Relaxed crystal structures

NaFe2Cl8 (C2/m), relaxed in r2SCAN+U+rVV10:
{"group": "C2/m", "cell": {"a": 10.475, "b": 9.914, "c": 6.125, "beta": 100.83}, "sites": [["Na", "2a", 0, 0, 0], ["Fe", "4i", 0.227, 0, 0.659], ["Cl", "4i", 0.2305, 0, 0.3042], ["Cl", "4i", 0.4414, 0, 0.7938], ["Cl", "8j", 0.1283, 0.177, 0.762]]}

Fe3S2Cl5 (Imm2), relaxed in r2SCAN+U+rVV10:
{"group": "Imm2", "cell": {"a": 3.393, "b": 23.14, "c": 5.818}, "sites": [["Fe", "2a", 0, 0, 0], ["Fe", "4d", 0, 0.1583, 0.0206], ["S", "4d", 0, 0.077, 0.219], ["Cl", "2b", 0, 0.5, 0.2334], ["Cl", "4d", 0, 0.2857, 0.7075], ["Cl", "4d", 0, 0.3534, 0.2371]]}

FeOCl2 (Immm), relaxed in r2SCAN+U+rVV10:
{"group": "Immm", "cell": {"a": 3.489, "b": 6.768, "c": 12.776}, "sites": [["Fe", "4i", 0, 0, 0.1265], ["O", "4j", 0.5, 0, 0.1203], ["Cl", "4g", 0, 0.2588, 0], ["Cl", "4i", 0, 0, 0.2961]]}

FeCl2F (Immm), relaxed in r2SCAN+U+rVV10:
{"group": "Immm", "cell": {"a": 3.867, "b": 6.75, "c": 12.764}, "sites": [["Fe", "4i", 0, 0, 0.1242], ["F", "4j", 0.5, 0, 0.1166], ["Cl", "4g", 0, 0.2565, 0], ["Cl", "4i", 0, 0, 0.2949]]}

Fe2OCl4 (Cmc21), relaxed in r2SCAN+U+rVV10:
{"group": "Cmc2_1", "cell": {"a": 3.346, "b": 11.775, "c": 15.41}, "sites": [["O", "4a", 0, 0.1548, 0.25], ["Fe", "4a", 0, 0.2085, 0.3569], ["Fe", "4a", 0, 0.0884, 0.1479], ["Cl", "4a", 0, 0.8514, 0.3543], ["Cl", "4a", 0, 0.4461, 0.1589], ["Cl", "4a", 0, 0.5984, 0.4279], ["Cl", "4a", 0, 0.6889, 0.0678]]}

Fe2OCl4 (C2/m), relaxed in r2SCAN+U+rVV10:
{"group": "C2/m", "cell": {"a": 11.801, "b": 3.356, "c": 22.836, "beta": 95.52}, "sites": [["O", "2a", 0, 0, 0], ["O", "4i", 0.2674, 0.5, 0.3389], ["Fe", "4i", 0.0717, 0, 0.0712], ["Fe", "4i", 0.3183, 0.5, 0.2689], ["Fe", "4i", 0.2242, 0.5, 0.4107], ["Cl", "4i", 0.2136, 0.5, 0.0676], ["Cl", "4i", 0.9738, 0.5, 0.1211], ["Cl", "4i", 0.4615, 0, 0.2761], ["Cl", "4i", 0.2073, 0, 0.2155], ["Cl", "4i", 0.0822, 0, 0.4062], ["Cl", "4i", 0.3463, 0, 0.4581]]}

Fe2OCl4 (Pnnm), relaxed in r2SCAN+U+rVV10:
{"group": "Pnnm", "cell": {"a": 15.133, "b": 6.301, "c": 3.34}, "sites": [["O", "2a", 0, 0, 0], ["Fe", "4g", 0.1078, 0.1053, 0], ["Cl", "4g", 0.6024, 0.1279, 0], ["Cl", "4g", 0.6842, 0.594, 0]]}

Fe2OCl4 (P21/m), relaxed in r2SCAN+U+rVV10:
{"group": "P2_1/m", "cell": {"a": 8.588, "b": 3.401, "c": 9.572, "beta": 96.03}, "sites": [["Fe", "2e", 0.9217, 0.75, 0.8812], ["Fe", "2e", 0.2253, 0.25, 0.7583], ["O", "2e", 0.0685, 0.25, 0.9152], ["Cl", "2e", 0.7369, 0.25, 0.8044], ["Cl", "2e", 0.0298, 0.75, 0.6587], ["Cl", "2e", 0.376, 0.75, 0.8743], ["Cl", "2e", 0.3363, 0.25, 0.5638]]}
